Relaxed structures: Si0.125Ge0.875/GaP0.5Sb0.5 on In0.25Ga0.75As(110)

Each layer is strained to the substrate's lattice, and an alloy is one quasirandom cell.

Bulk GaP0.5Sb0.5, strained in its (110) plane (16 Ga, 8 P and 8 Sb atoms), relaxed in r2SCAN+rVV10:
32
Lattice="8.1459 0 0 0 11.52 0 0 0 8.1663" pbc="T T T"
Ga 3.912 0.006 0.863
Ga 0.017 5.605 0.894
P 1.971 10.173 0.947
Ga 0.127 0.157 1.003
P 2 4.238 0.988
P 6.163 4.236 0.964
Ga 4.077 5.46 1.004
Sb 6.139 10.139 0.974
Ga 6.275 2.881 2.896
Ga 2.024 8.815 2.875
P 0.056 1.522 3.009
Sb 4.051 1.493 3.034
Sb 0.047 7.139 3.033
Sb 4.004 7.126 3.005
Ga 1.904 3.001 3.058
Ga 6.095 8.641 3.077
Ga 0.017 0.301 5.099
Sb 6.137 4.265 5.126
Ga 3.879 5.604 5.101
Sb 1.998 10.149 5.137
P 1.968 4.232 5.15
Sb 6.166 10.153 5.173
Ga 4.076 0.159 5.298
Ga 0.156 5.756 5.266
P 0.033 1.52 7.181
P 4.026 1.527 7.213
Ga 2.016 2.881 7.166
P 0.075 7.105 7.211
Sb 4.04 7.128 7.184
Ga 6.296 8.466 7.157
Ga 6.114 2.76 7.278
Ga 1.888 8.641 7.295

A superlattice of the two layers (32 Ga, 56 Ge, 16 P, 16 Sb and 8 Si atoms), relaxed in r2SCAN:
128
Lattice="8.1459 0 0 0 11.52 0 0 0 32.0777" pbc="T T T"
Ge 4.063 0.022 0.937
Ge 6.183 10.171 0.95
Si 0.009 0.114 0.954
Ge 2.022 4.314 0.956
Ge 6.134 4.304 0.986
Ge 0.011 5.768 0.994
Ge 1.964 10.186 0.966
Ge 4.076 5.668 1.125
Si 0.008 1.489 2.914
Ge 4.069 1.506 2.919
Ge 0.007 7.294 2.932
Ge 6.116 8.723 2.948
Ge 1.995 2.91 2.973
Ge 6.155 2.886 2.981
Ge 4.068 7.29 2.964
Ge 2.031 8.743 2.973
Ge 0.031 0.031 4.868
Ge 4.044 0.022 4.892
Si 2.032 4.377 4.906
Ge 6.115 4.381 4.93
Ge 0.031 5.786 4.889
Ge 4.043 5.792 4.922
Si 2.036 10.148 4.929
Ge 6.111 10.151 4.926
Ge 0.012 1.488 6.885
Ge 4.062 1.515 6.856
Ge 6.116 2.917 6.898
Ge 2.03 2.951 6.862
Ge 0.013 7.264 6.86
Ge 4.062 7.272 6.893
Ge 2.028 8.723 6.881
Ge 6.12 8.686 6.889
Ge 4.07 0.057 8.836
Ge 0.008 5.81 8.842
Ge 6.146 10.184 8.847
Si 0.006 0.085 8.87
Ge 2.031 4.373 8.876
Ge 6.118 4.373 8.882
Ge 4.068 5.8 8.859
Ge 2.002 10.187 8.874
Si 0.006 1.47 10.813
Ge 4.069 1.495 10.824
Ge 0.006 7.276 10.81
Ge 4.068 7.287 10.803
Ge 6.116 8.702 10.808
Ge 2.004 2.898 10.868
Ge 6.144 2.882 10.855
Ge 2.031 8.722 10.865
Ge 4.031 5.792 12.744
Ge 0.031 0.045 12.788
Ge 4.043 0.034 12.801
Si 2.032 4.393 12.783
Ge 6.113 4.389 12.811
Ge 0.04 5.787 12.759
Ge 6.111 10.146 12.788
Si 2.035 10.156 12.82
Ge 6.118 8.541 14.649
Ge 2.033 2.952 14.735
Ge 0.036 1.499 14.796
Ge 4.035 1.494 14.784
Ge 6.112 2.872 14.763
Ge 0.027 7.183 14.768
Ge 4.046 7.174 14.769
Ge 2.023 8.679 14.753
Ga 0.008 5.597 16.631
Ga 4.073 5.559 16.622
P 6.138 4.24 16.69
P 2.017 4.256 16.737
P 2.004 10.089 16.694
Ga 3.912 11.486 16.675
Ga 0.144 0.091 16.801
Sb 6.125 10.088 16.757
Ga 6.262 2.829 18.613
Ga 2.029 8.73 18.618
Sb 4.048 1.442 18.828
P 0.057 1.475 18.78
Ga 1.915 2.96 18.798
Sb 0.056 7.057 18.814
Sb 4.005 7.054 18.753
Ga 6.102 8.547 18.832
Ga 0.015 0.266 20.864
P 1.968 4.169 20.905
Sb 6.143 4.202 20.859
Ga 3.881 5.533 20.851
Sb 1.991 10.101 20.863
Sb 6.17 10.103 20.907
Ga 0.159 5.691 21.041
Ga 4.073 0.1 21.077
P 0.032 1.462 22.947
Ga 2.017 2.819 22.918
Sb 4.042 7.078 22.924
Ga 6.298 8.418 22.897
P 4.027 1.466 22.986
Ga 6.113 2.703 23.016
P 0.072 7.054 22.971
Ga 1.887 8.588 23.019
Ga 0.014 5.556 24.819
P 1.971 10.112 24.842
Ga 3.912 11.466 24.799
Ga 0.123 0.092 24.925
P 2 4.193 24.889
P 6.158 4.187 24.861
Ga 4.076 5.415 24.92
Sb 6.136 10.072 24.898
Ga 6.27 2.823 26.781
Ga 2.024 8.752 26.762
P 0.057 1.476 26.916
Sb 3.997 7.057 26.946
Sb 4.044 1.443 26.959
Ga 1.904 2.96 26.95
Sb 0.049 7.077 26.966
Ga 6.091 8.569 27.002
Ga 0.012 0.239 28.993
P 1.958 4.166 29.05
Sb 6.142 4.191 29.008
Sb 1.992 10.09 29.01
Ga 3.887 5.529 29.055
Sb 6.165 10.102 29.081
Ga 4.072 0.086 29.208
Ga 0.138 5.694 29.205
P 0.011 1.434 31.109
P 4.053 1.457 31.122
Ga 2.021 2.832 31.07
P 0.038 7.116 31.121
Sb 4.062 7.165 31.078
Ga 6.111 2.737 31.18
Ga 1.876 8.618 31.182
Ga 6.297 8.571 31.182
